Relaxed structures: Pnma SrZnO2(100) on C2/c LuNbO4(010)

2 cells of SrZnO2(100) on 3 of LuNbO4(010), with [010] along [100]; the film is strained by +4.7% and −1.8% in the plane and −0.8% along its normal. The learned potential PET-MAD placed the film on the substrate, for up to three pairs of terminations. DFT then relaxed up to 6 Å on each side of the interface, with the rest of the substrate held and the rest of the film rigid, and the same atoms of each slab alone.

The strained slab of Pnma SrZnO2(100) alone (56 O, 28 Sr and 28 Zn atoms), relaxed in r2SCAN+rVV10:
112
Lattice="-4.6729 5.1506 0 -10.3839 -5.1506 0 0 0 33.6" pbc="T T F"
O -3.956 -0.178 6.688
Zn -5.853 0.442 6.748
O -6.292 2.398 6.688
Zn -8.19 3.017 6.748
Sr -1.422 -0.156 7.325
Sr -3.758 2.419 7.326
O -6.811 -0.452 8.026
O -9.148 2.123 8.026
O -12.063 -3.19 8.379
O -14.4 -0.615 8.38
Zn -7.886 -1.467 9.244
Zn -10.222 1.108 9.244
Sr -4.819 -0.995 9.441
Sr -7.156 1.581 9.441
O -2.223 -0.883 9.58
O -4.56 1.693 9.58
O -7.423 -3.424 9.653
O -9.76 -0.849 9.653
Sr -9.954 -3.537 9.911
Sr -12.29 -0.962 9.911
Zn -2.672 1.072 9.878
Zn -5.008 3.647 9.878
O -6.895 -0.559 10.812
O -9.232 2.017 10.812
O -1.779 1.947 11.325
O -4.115 4.522 11.325
Sr -6.729 -2.781 12.144
Sr -9.066 -0.206 12.144
Zn -5.962 0.319 12.267
Zn -8.298 2.894 12.267
O -9.274 -2.879 12.448
O -11.611 -0.304 12.448
O -4.082 -0.304 12.532
O -6.418 2.272 12.532
Zn -11.144 -2.245 12.744
Zn -13.48 0.33 12.744
Sr -1.515 -0.204 12.816
Sr -3.852 2.371 12.816
O -6.99 -0.654 13.643
O -9.327 1.921 13.643
O -12.057 -3.131 14.211
O -14.393 -0.555 14.211
Sr -4.815 -0.999 15.038
Sr -7.151 1.576 15.038
Zn -7.905 -1.539 15.11
Zn -10.241 1.037 15.11
O -2.247 -0.905 15.32
O -4.583 1.67 15.32
O -7.44 -3.48 15.409
O -9.776 -0.904 15.409
Zn -2.712 1.035 15.617
Zn -5.048 3.611 15.617
Sr -10.006 -3.576 15.689
Sr -12.342 -1.001 15.689
O -6.867 -0.553 16.516
O -9.203 2.023 16.516
O -1.8 1.922 17.084
O -4.136 4.497 17.084
Sr -6.707 -2.78 17.912
Sr -9.043 -0.204 17.912
Zn -5.952 0.33 17.984
Zn -8.288 2.906 17.984
O -9.274 -2.879 18.195
O -11.611 -0.304 18.195
O -4.082 -0.304 18.279
O -6.418 2.272 18.279
Zn -11.144 -2.245 18.491
Zn -13.48 0.33 18.491
Sr -1.515 -0.204 18.563
Sr -3.852 2.371 18.563
O -6.99 -0.654 19.39
O -9.327 1.921 19.39
O -12.057 -3.131 19.958
O -14.393 -0.555 19.958
Sr -4.815 -0.999 20.785
Sr -7.151 1.576 20.785
Zn -7.905 -1.539 20.857
Zn -10.241 1.037 20.857
O -2.247 -0.905 21.068
O -4.583 1.67 21.068
O -7.44 -3.48 21.157
O -9.776 -0.904 21.157
Zn -2.712 1.035 21.364
Zn -5.048 3.611 21.364
Sr -9.99 -3.589 21.471
Sr -12.327 -1.013 21.471
O -6.885 -0.572 22.268
O -9.221 2.003 22.268
O -1.771 1.926 22.797
O -4.108 4.501 22.797
Sr -6.756 -2.812 23.707
Sr -9.092 -0.236 23.707
Zn -5.987 0.296 23.718
Zn -8.324 2.871 23.718
O -9.286 -2.938 23.957
O -11.622 -0.363 23.957
O -4.103 -0.327 24.005
O -6.44 2.248 24.005
Sr -1.5 -0.205 24.195
Sr -3.836 2.37 24.195
Zn -11.151 -2.318 24.371
Zn -13.488 0.257 24.371
O -6.978 -0.59 25.219
O -9.315 1.985 25.219
O -1.845 1.829 25.589
O -4.182 4.404 25.589
Sr -4.899 -1.052 26.285
Sr -7.235 1.523 26.285
O -2.367 -1.033 26.923
Zn -2.803 0.921 26.866
O -4.704 1.543 26.923
Zn -5.14 3.496 26.866

The interface (24 Lu, 24 Nb, 152 O, 28 Sr and 28 Zn atoms), relaxed in r2SCAN+rVV10:
256
Lattice="-4.6729 5.1506 0 -10.3839 -5.1506 0 0 0 56" pbc="T T F"
O -10.253 -1.094 6.826
O -5.234 -1.094 6.826
O -12.328 1.109 6.823
O -7.309 1.109 6.823
O -2.29 1.109 6.823
O -4.888 4.057 6.826
Lu -8.96 -2.572 7.822
Lu -8.614 2.579 7.822
Lu -3.595 2.579 7.822
Nb -11.295 0.005 7.854
Nb -6.276 0.005 7.854
Nb -1.257 0.005 7.854
O -10.415 -3.905 8.698
O -12.513 -1.245 8.692
O -7.494 -1.245 8.692
O -10.069 1.246 8.698
O -5.05 1.246 8.698
O -7.148 3.906 8.692
O -7.959 -3.845 9.495
O -9.95 -1.306 9.499
O -4.931 -1.305 9.499
O -7.613 1.306 9.495
O -2.594 1.306 9.495
O -4.585 3.845 9.499
Nb -13.802 0.001 10.274
Nb -8.783 0.001 10.274
Nb -3.764 0.001 10.274
Lu -11.465 -2.574 10.51
Lu -6.446 -2.574 10.51
Lu -6.1 2.576 10.51
O -10.337 -4.286 11.389
O -12.593 -0.865 11.387
O -7.574 -0.865 11.387
O -2.555 -0.865 11.387
O -9.991 0.864 11.389
O -4.973 0.864 11.389
O -7.745 -3.443 12.231
O -10.167 -1.707 12.231
O -5.149 -1.707 12.231
O -7.399 1.707 12.231
O -2.38 1.707 12.231
O -4.803 3.443 12.231
Lu -11.293 0 13.141
Lu -6.274 0 13.141
Lu -1.255 0 13.141
Nb -8.956 -2.575 13.338
Nb -8.61 2.575 13.338
Nb -3.591 2.575 13.338
O -10.103 -3.866 14.175
O -12.828 -1.284 14.175
O -7.809 -1.284 14.175
O -2.79 -1.284 14.175
O -9.757 1.284 14.175
O -4.738 1.284 14.175
O -10.319 -1.284 14.856
O -5.3 -1.284 14.856
O -12.266 1.284 14.856
O -7.247 1.284 14.856
O -2.229 1.284 14.856
O -4.954 3.866 14.856
Nb -11.466 -2.575 15.693
Nb -6.447 -2.575 15.693
Nb -6.101 2.575 15.693
Lu -13.802 0 15.89
Lu -8.783 0 15.89
Lu -3.764 0 15.89
O -10.254 -3.443 16.8
O -12.677 -1.707 16.8
O -7.658 -1.707 16.8
O -9.908 1.707 16.8
O -4.889 1.707 16.8
O -7.312 3.443 16.8
O -10.081 -0.868 17.586
O -5.062 -0.868 17.586
O -12.504 0.868 17.586
O -7.485 0.868 17.586
O -2.466 0.868 17.586
O -4.716 4.283 17.586
Lu -8.956 -2.575 18.496
Lu -8.61 2.575 18.496
Lu -3.591 2.575 18.496
Nb -11.293 0 18.693
Nb -6.274 0 18.693
Nb -1.255 0 18.693
O -10.492 -3.859 19.53
O -12.44 -1.291 19.53
O -7.421 -1.291 19.53
O -10.146 1.291 19.53
O -5.127 1.291 19.53
O -7.074 3.86 19.53
O -7.982 -3.859 20.211
O -9.93 -1.291 20.211
O -4.911 -1.291 20.211
O -7.636 1.291 20.211
O -2.617 1.291 20.211
O -4.565 3.86 20.211
Nb -13.802 0 21.048
Nb -8.783 0 21.048
Nb -3.764 0 21.048
Lu -11.466 -2.575 21.245
Lu -6.447 -2.575 21.245
Lu -6.101 2.575 21.245
O -10.34 -4.283 22.155
O -12.591 -0.868 22.155
O -7.572 -0.868 22.155
O -2.553 -0.868 22.155
O -9.994 0.868 22.155
O -4.975 0.868 22.155
O -2.392 1.699 22.866
O -4.792 3.444 22.873
O -7.752 -3.442 22.994
O -10.184 -1.716 22.984
O -5.143 -1.701 22.992
O -7.375 1.717 22.998
Lu -1.261 -0.004 23.798
Lu -11.316 -0.017 23.876
Lu -6.244 0.011 23.866
Nb -3.599 2.556 23.991
Nb -8.992 -2.597 24.104
Nb -8.575 2.611 24.098
O -10.112 -3.94 24.867
O -12.846 -1.31 24.875
O -7.761 -1.269 24.857
O -2.81 -1.202 24.877
O -9.783 1.283 24.863
O -4.706 1.256 24.85
O -2.216 1.33 25.433
O -4.983 3.791 25.437
O -12.339 1.304 25.647
O -10.25 -1.381 25.652
O -5.236 -1.308 25.697
O -7.287 1.403 25.693
Nb -6.453 -2.583 26.419
Lu -8.764 0.012 26.386
Lu -13.918 -0.142 26.471
Lu -3.673 0.135 26.523
Nb -11.526 -2.679 26.562
Nb -6.067 2.686 26.597
O -10.134 -3.496 27.512
O -7.577 -1.55 27.495
O -12.232 -1.219 27.525
O -10.158 1.388 27.498
O -5.191 1.357 27.568
O -7.32 3.63 27.585
O -2.397 1.321 27.937
O -4.691 3.947 27.967
Zn -1.442 -0.176 28.907
Zn -3.798 2.417 28.903
Sr -11.267 0.156 29.334
Sr -8.914 -2.456 29.362
O -9.179 -0.311 30.233
O -6.828 -2.879 30.316
O -1.362 -0.074 30.753
O -3.694 2.493 30.751
Sr -6.9 -0.553 31.682
Sr -9.244 2.035 31.679
Zn -10.036 -1.088 31.829
Zn -7.699 -3.676 31.86
O -9.579 -3.032 31.879
O -11.915 -0.469 31.874
Zn -2.483 -1.116 31.994
O -4.421 -0.553 32.005
Zn -4.82 1.46 31.992
O -6.756 2.024 32.008
Sr -1.792 1.894 32.19
Sr -4.131 4.462 32.191
O -6.666 -2.71 33.143
O -9 -0.129 33.115
O -1.587 -0.264 33.594
O -3.924 2.311 33.595
Sr -8.852 -2.379 34.53
Sr -11.186 0.195 34.532
Zn -8.048 0.757 34.543
Zn -5.71 -1.817 34.553
O -11.401 -2.485 34.719
O -13.737 0.091 34.719
O -6.208 0.091 34.803
O -8.545 2.666 34.803
Zn -10.934 -4.426 35.015
Zn -13.27 -1.851 35.015
Sr -3.642 0.19 35.087
Sr -5.978 2.765 35.087
O -6.78 -2.835 35.914
O -9.117 -0.26 35.914
O -1.463 -0.161 36.482
O -3.8 2.414 36.482
Sr -6.941 -0.605 37.309
Sr -9.278 1.971 37.309
Zn -7.695 -3.72 37.381
Zn -10.031 -1.144 37.381
O -4.373 -0.511 37.592
O -6.71 2.064 37.592
O -9.566 -3.086 37.68
O -11.903 -0.51 37.68
Zn -2.502 -1.146 37.888
Zn -4.838 1.43 37.888
Sr -12.132 -3.182 37.96
Sr -14.469 -0.607 37.96
O -6.657 -2.734 38.787
O -8.993 -0.158 38.787
O -1.59 -0.259 39.355
O -3.926 2.316 39.355
Sr -8.833 -2.385 40.183
Sr -11.17 0.19 40.183
Zn -5.742 -1.851 40.255
Zn -8.078 0.724 40.255
O -11.401 -2.485 40.466
O -13.737 0.091 40.466
O -6.208 0.091 40.55
O -8.545 2.666 40.55
Zn -10.934 -4.426 40.762
Zn -13.27 -1.851 40.762
Sr -3.642 0.19 40.834
Sr -5.978 2.765 40.834
O -6.78 -2.835 41.661
O -9.117 -0.26 41.661
O -1.463 -0.161 42.229
O -3.8 2.414 42.229
Zn -7.695 -3.72 43.128
Zn -10.031 -1.144 43.128
Sr -6.941 -0.605 43.056
Sr -9.278 1.971 43.056
O -4.373 -0.511 43.339
O -6.71 2.064 43.339
O -9.566 -3.086 43.428
O -11.903 -0.51 43.428
Zn -2.502 -1.146 43.636
Zn -4.838 1.43 43.636
Sr -12.118 -3.189 43.659
Sr -14.454 -0.613 43.659
O -6.655 -2.73 44.521
O -8.991 -0.155 44.521
O -1.56 -0.248 45.054
O -3.897 2.327 45.054
Sr -8.778 -2.33 45.939
Sr -11.114 0.245 45.939
Zn -5.718 -1.859 46.085
O -6.122 0.157 46.081
Zn -8.055 0.716 46.085
O -8.458 2.733 46.081
O -11.426 -2.545 46.348
O -13.762 0.03 46.348
Zn -10.947 -4.468 46.423
Zn -13.284 -1.893 46.423
Sr -3.664 0.156 46.515
Sr -6 2.732 46.515
O -6.814 -2.888 47.305
O -9.15 -0.313 47.305
O -1.464 -0.12 47.986
O -3.801 2.455 47.986
Zn -7.558 -3.678 48.768
Zn -9.894 -1.103 48.768
Sr -11.997 -3.056 48.904
Sr -14.334 -0.481 48.904
O -9.459 -3.042 49.1
O -11.795 -0.467 49.1

The strained slab of Pnma SrZnO2(100) alone (56 O, 28 Sr and 28 Zn atoms), relaxed in r2SCAN+rVV10:
112
Lattice="-4.6729 5.1506 0 -10.3839 -5.1506 0 0 0 33.6" pbc="T T F"
O -11.537 -2.57 6.758
O -13.873 0.005 6.759
Sr -8.996 -2.548 7.006
Sr -11.333 0.027 7.007
Zn -0.703 0.641 7.106
Zn -3.039 3.216 7.106
O -6.811 -2.909 7.898
O -9.147 -0.334 7.898
O -1.46 -0.128 8.568
O -3.796 2.447 8.568
Sr -6.95 -0.602 9.397
Sr -9.287 1.973 9.396
Zn -7.702 -3.702 9.479
O -9.575 -3.062 9.527
Zn -10.038 -1.127 9.479
O -11.911 -0.487 9.527
Zn -2.554 -1.167 9.787
O -4.488 -0.606 9.791
Zn -4.891 1.408 9.787
O -6.824 1.97 9.791
Sr -1.827 1.891 9.948
Sr -4.163 4.466 9.947
O -6.708 -2.76 10.831
O -9.044 -0.185 10.831
O -1.626 -0.296 11.346
O -3.962 2.279 11.346
Sr -8.878 -2.41 12.241
Sr -11.215 0.165 12.241
Zn -5.746 -1.853 12.254
Zn -8.082 0.722 12.254
O -11.436 -2.518 12.447
O -13.773 0.057 12.447
O -6.244 0.057 12.531
O -8.58 2.632 12.531
Zn -10.969 -4.46 12.743
Zn -13.306 -1.884 12.743
Sr -3.677 0.156 12.815
Sr -6.014 2.731 12.815
O -6.816 -2.869 13.642
O -9.152 -0.294 13.642
O -1.499 -0.195 14.21
O -3.835 2.381 14.21
Sr -6.977 -0.638 15.037
Sr -9.313 1.937 15.037
Zn -7.73 -3.753 15.109
Zn -10.067 -1.178 15.109
O -4.409 -0.545 15.32
O -6.745 2.031 15.32
O -9.602 -3.119 15.409
O -11.938 -0.544 15.409
Zn -2.537 -1.179 15.617
Zn -4.874 1.396 15.617
Sr -1.784 1.935 15.688
Sr -4.12 4.51 15.688
O -6.692 -2.768 16.515
O -9.029 -0.192 16.515
O -1.625 -0.293 17.083
O -3.962 2.283 17.083
Sr -8.869 -2.419 17.911
Sr -11.205 0.156 17.911
Zn -5.777 -1.885 17.983
Zn -8.114 0.691 17.983
O -11.436 -2.518 18.195
O -13.773 0.057 18.195
O -6.244 0.057 18.278
O -8.58 2.632 18.278
Zn -10.969 -4.46 18.49
Zn -13.306 -1.884 18.49
Sr -3.677 0.156 18.563
Sr -6.014 2.731 18.563
O -6.816 -2.869 19.389
O -9.152 -0.294 19.389
O -1.499 -0.195 19.957
O -3.835 2.381 19.957
Sr -6.977 -0.638 20.785
Sr -9.313 1.937 20.785
Zn -7.73 -3.753 20.856
Zn -10.067 -1.178 20.856
O -4.409 -0.545 21.067
O -6.745 2.031 21.067
O -9.602 -3.119 21.156
O -11.938 -0.544 21.156
Zn -2.537 -1.179 21.364
Zn -4.874 1.396 21.364
Sr -1.769 1.928 21.387
Sr -4.106 4.504 21.387
O -6.69 -2.764 22.249
O -9.027 -0.188 22.249
O -1.596 -0.282 22.782
O -3.932 2.293 22.782
Sr -8.813 -2.364 23.668
Sr -11.15 0.211 23.668
Zn -5.754 -1.893 23.813
O -6.157 0.124 23.809
Zn -8.09 0.682 23.813
O -8.494 2.699 23.809
O -11.462 -2.579 24.076
O -13.798 -0.003 24.076
Sr -3.699 0.123 24.243
Zn -0.599 0.649 24.151
Sr -6.036 2.698 24.243
Zn -2.936 3.224 24.151
O -6.849 -2.922 25.033
O -9.186 -0.347 25.033
O -1.5 -0.154 25.714
O -3.836 2.421 25.714
Zn -7.593 -3.712 26.496
Zn -9.93 -1.136 26.496
Sr -12.033 -3.09 26.632
Sr -14.369 -0.515 26.632
O -9.494 -3.076 26.828
O -11.831 -0.5 26.828
